Relaxed structures from a DFT study of interstitial H in amorphous InGaZnO4 of low density (5.53 g/cm³)

They can include metastable forms and reference structures, such as a clean host or a free molecule. Learned potentials proposed many of the starting structures, and made any amorphous part.

A periodic cell (24 Ga, 1 H, 24 In, 96 O and 24 Zn atoms, charge -1), relaxed in HSE06:
169
Lattice="13.0894 0 0 0 13.0894 0 0 0 13.0894" pbc="T T T"
In 1.105 0.285 0.052
Ga 3.991 0.898 0.117
O 7.662 2.277 0.146
Ga 9.436 2.496 0.114
Zn 3.646 4.219 0.159
O 9.764 6.924 0.238
O 8.037 9.52 0.183
O 9.672 4.338 0.291
In 9.731 10.791 0.332
O 11.585 12.009 0.337
In 12.969 10.323 0.554
O 1.815 3.624 0.729
O 4.656 2.507 0.75
Zn 11.464 7.602 0.829
O 4.256 10.522 0.861
O 13.024 6.245 0.966
O 5.351 8.044 1.061
Zn 5.747 11.756 1.051
O 1.462 8.971 1.325
O 2.912 0.083 1.399
Ga 6.409 2.136 1.367
Zn 2.533 11.005 1.378
O 10.387 1.841 1.54
O 11.224 9.484 1.534
O 0.109 1.155 1.608
Zn 7.253 8.613 1.614
O 4.232 5.27 1.836
In 9.269 5.685 1.953
O 9.29 12.031 1.982
O 6.129 0.406 2.064
Ga 1.032 2.657 2.08
Ga 5.561 6.5 2.071
O 7.409 6.641 2.118
O 0.794 11.487 2.093
In 11.221 0.017 2.189
O 6.535 10.487 2.372
Zn 4.709 9.388 2.46
O 12.716 3.715 2.692
Zn 4.163 3.529 2.815
Ga 11.033 2.898 2.904
O 6.149 3.207 2.886
O 10.93 6.82 2.885
In 12.876 5.767 2.982
Ga 8.051 11.285 3.065
Zn 1.619 8.657 3.225
Zn 2.686 0.359 3.321
O 2.424 2.35 3.298
O 9.855 4.204 3.369
O 3.113 9.891 3.405
O 1.507 6.76 3.634
In 11.062 9.723 3.571
O 8.942 9.782 3.618
O 4.863 7.377 3.662
Ga 5.852 0.173 3.822
Ga 0.357 11.421 3.837
O 11.64 11.71 3.751
O 11.324 1.397 3.95
Zn 3.296 6.191 3.907
O 4.232 12.684 4.315
O 0.269 9.626 4.439
O 7.367 12.345 4.445
Ga 6.583 3.201 4.647
O 3.756 4.368 4.595
O 1.615 12.375 4.723
Ga 10.847 6.753 4.792
O 12.382 5.826 5.038
O 7.407 7.688 5.037
O 8.245 2.518 5.07
Zn 2.268 3.106 5.121
O 5.844 1.539 5.152
Ga 5.632 8.064 5.213
O 10.581 8.525 5.232
Ga 8.729 8.898 5.221
In 3.511 10.856 5.157
O 5.369 9.867 5.422
O 9.361 6.003 5.471
In 9.529 4.009 5.609
O 6.293 4.66 5.662
Ga 11.377 1.309 5.776
Zn 1.135 6.226 5.793
In 8.024 0.659 5.9
O 3.05 6.545 6.051
O 11.193 3.105 6.231
Ga 4.478 5.232 6.169
O 1.198 4.161 6.321
Ga 0.736 9.547 6.314
Zn 6.692 10.894 6.336
O 9.945 0.326 6.435
O 2.649 1.706 6.47
In 4.513 0.83 6.617
In 7.517 6.168 6.596
O 2.55 9.649 6.605
O 8.294 9.963 6.597
O 5.454 6.895 6.688
O 12.807 1.034 6.841
O 0.353 7.837 6.82
In 1.377 12.948 6.769
O 3.459 12.148 6.927
O 13.038 11.061 7.023
O 6.567 12.696 7.059
In 12.561 4.075 7.44
O 4.088 4.202 7.62
O 8.628 4.478 7.609
Zn 3.741 7.632 7.611
Zn 2.384 3.324 7.918
O 11.525 5.837 7.976
O 8.408 7.274 8.089
Ga 12.25 7.513 8.115
Zn 8.92 9.144 8.254
Zn 9.659 0.175 8.37
O 4.822 9.218 8.412
O 5.242 1.493 8.497
O 11.036 8.866 8.527
In 3.44 10.747 8.454
In 11.55 11.025 8.487
O 8.187 1.415 8.615
H 1.805 5.518 8.701
O 9.435 11.216 8.7
Ga 6.672 0.391 8.787
O 1.31 0.002 8.917
Zn 12.761 1.122 8.913
Zn 5.171 3.396 8.892
O 1.176 4.774 8.868
In 9.662 5.887 8.895
O 12.086 2.906 9.141
Zn 8.202 3.31 9.158
O 2.862 6.864 9.217
O 11.267 13.05 9.323
O 1.83 10.112 9.492
In 2.859 1.302 9.839
O 13.08 7.465 9.81
O 6.571 4.127 9.878
Zn 1.788 8.316 9.918
Ga 5.812 8.831 9.905
O 3.772 12.304 9.912
O 7.65 9.15 10.043
O 6.706 12.184 10.043
O 9.624 4.269 10.359
Zn 0.327 5.58 10.415
O 12.254 10.722 10.419
O 5.395 7.123 10.459
In 8.464 11.06 10.523
In 1.015 11.686 10.54
Ga 11.229 3.295 10.703
O 10.142 6.923 10.704
In 11.562 8.707 10.722
Ga 3.516 6.484 10.937
Ga 6.202 5.524 11.009
Ga 5.135 11.854 11.032
O 5.256 10.028 11.218
O 0.05 0.406 11.335
O 9.929 9.674 11.528
In 11.142 13.005 11.492
O 12.215 4.574 11.565
O 10.491 1.964 11.736
O 4.5 5.087 11.723
O 1.764 5.814 11.797
O 7.742 6.126 11.771
O 2.968 8.107 11.779
In 8.538 8.105 11.817
O 2.698 1.133 11.947
Ga 9.571 5.513 11.948
O 9.246 12.288 11.93
O 12.649 8.532 12.484
O 1.418 11.344 12.57
O 5.301 12.836 12.564
Zn 4.393 9.072 12.687
Zn 0.451 4.628 12.955
In 1.346 7.5 13.014

A periodic cell (24 Ga, 24 In, 96 O and 24 Zn atoms), relaxed in r2SCAN:
168
Lattice="13.0894 0 0 0 13.0894 0 0 0 13.0894" pbc="T T T"
In 1.117 0.313 0.039
Ga 4.045 0.932 0.106
O 7.671 2.311 0.126
Ga 9.454 2.516 0.169
Zn 3.61 4.216 0.181
O 9.771 6.953 0.245
O 8.028 9.555 0.229
O 9.704 4.359 0.332
O 11.619 12.055 0.333
In 9.738 10.82 0.353
In 12.995 10.344 0.522
O 1.81 3.634 0.736
O 4.671 2.536 0.781
Zn 11.473 7.638 0.803
O 4.284 10.559 0.827
O 13.012 6.254 0.964
O 5.386 8.073 1.107
Zn 5.786 11.783 1.074
O 1.497 8.977 1.319
O 2.911 0.158 1.356
Ga 6.445 2.18 1.373
Zn 2.564 11.005 1.388
O 11.237 9.525 1.488
O 0.125 1.189 1.607
O 10.367 1.869 1.619
Zn 7.324 8.655 1.71
O 4.224 5.299 1.878
In 9.3 5.724 1.98
O 9.292 12.088 1.999
O 6.164 0.443 2.077
Ga 1.053 2.683 2.127
Ga 5.599 6.527 2.11
O 0.827 11.52 2.059
In 11.243 0.045 2.213
O 7.436 6.681 2.172
O 6.53 10.554 2.426
Zn 4.746 9.436 2.458
O 12.737 3.741 2.718
Zn 4.165 3.462 2.839
O 6.17 3.265 2.875
O 10.903 6.979 2.881
Ga 11.066 2.917 2.971
In 12.838 5.81 2.98
Ga 8.073 11.343 3.102
Zn 1.663 8.668 3.222
Zn 2.698 0.419 3.324
O 2.455 2.393 3.344
O 9.938 4.279 3.409
O 3.133 9.944 3.357
In 11.075 9.687 3.538
Zn 3.275 6.063 3.573
O 8.928 9.778 3.56
O 1.537 6.778 3.675
O 4.811 7.364 3.688
O 11.652 11.693 3.74
Ga 5.91 0.221 3.84
Ga 0.371 11.417 3.803
O 11.387 1.394 3.993
O 0.297 9.623 4.423
O 4.268 12.774 4.362
O 7.387 12.369 4.537
Ga 6.689 3.262 4.613
O 3.747 4.429 4.577
O 1.652 12.36 4.685
Ga 10.807 6.851 4.794
O 12.331 5.93 4.99
O 7.391 7.763 5.005
O 8.338 2.579 5.058
In 3.483 10.907 5.131
O 5.929 1.611 5.169
Ga 5.617 8.134 5.181
Ga 8.707 8.98 5.217
Zn 2.289 3.189 5.302
O 10.559 8.616 5.286
O 9.329 6.063 5.447
O 5.347 9.934 5.425
O 6.333 4.707 5.623
In 9.625 4.082 5.658
Zn 1.083 6.316 5.706
Ga 11.381 1.324 5.829
In 7.991 0.783 6.018
Ga 4.53 5.274 6.079
O 11.283 3.133 6.213
O 1.143 4.368 6.252
Ga 0.736 9.567 6.313
Zn 6.687 11.01 6.267
O 2.641 1.616 6.351
O 2.956 6.414 6.42
O 9.924 0.372 6.499
In 4.483 0.813 6.507
In 7.525 6.225 6.57
O 5.445 6.931 6.629
O 2.571 9.611 6.551
O 8.253 10.041 6.596
In 1.374 12.995 6.739
O 0.333 7.868 6.809
O 12.788 1.035 6.942
O 0.002 11.106 7.046
O 3.429 12.135 6.979
O 6.392 12.796 7.093
O 4.112 4.171 7.526
In 12.652 3.937 7.568
O 8.62 4.487 7.618
Zn 3.837 7.633 7.68
Zn 2.382 5.076 7.918
O 11.525 5.793 7.945
O 8.408 7.301 8.086
Ga 12.238 7.469 8.096
Zn 8.907 9.169 8.233
Zn 9.644 0.213 8.428
In 3.419 10.617 8.383
O 8.045 1.418 8.538
O 11.035 8.856 8.52
O 4.854 9.147 8.461
In 11.535 11.015 8.473
O 9.415 11.227 8.688
O 4.936 1.467 8.752
Zn 5.236 3.528 8.785
Ga 6.529 0.399 8.852
In 9.677 5.894 8.899
O 1.453 0.146 8.95
Zn 12.786 1.126 9.035
O 1.044 4.335 9.017
O 11.778 2.748 9.129
Zn 8.238 3.312 9.165
O 2.893 6.744 9.243
O 11.267 13.018 9.345
O 1.775 10.036 9.427
O 13.088 7.403 9.794
In 3.16 0.894 9.854
O 6.573 4.039 9.926
Zn 1.781 8.231 9.881
Ga 5.873 8.747 9.936
O 7.695 9.125 10.039
O 3.796 12.01 10.012
O 6.687 12.158 10.057
Zn 0.401 5.494 10.349
O 9.579 4.272 10.396
O 5.416 7.034 10.429
O 12.253 10.713 10.423
In 8.493 11.047 10.536
In 1.024 11.628 10.524
Ga 11.192 3.299 10.742
O 10.134 6.928 10.715
In 11.563 8.673 10.708
Ga 3.531 6.434 10.986
Ga 6.229 5.465 11.058
Ga 5.214 11.7 11.133
O 0.097 0.407 11.291
O 5.391 9.902 11.315
In 11.15 13.017 11.509
O 12.187 4.598 11.57
O 9.947 9.679 11.555
O 2.83 1.256 11.838
O 10.504 1.959 11.81
O 4.524 5.046 11.779
O 1.787 5.781 11.815
O 7.743 6.111 11.824
O 2.999 8.096 11.759
In 8.535 8.115 11.865
O 9.23 12.31 11.945
Ga 9.59 5.515 11.969
O 12.68 8.542 12.465
O 1.475 11.372 12.549
O 5.336 12.84 12.563
Zn 4.397 9.023 12.739
Zn 0.422 4.614 12.947
In 1.358 7.489 13.005
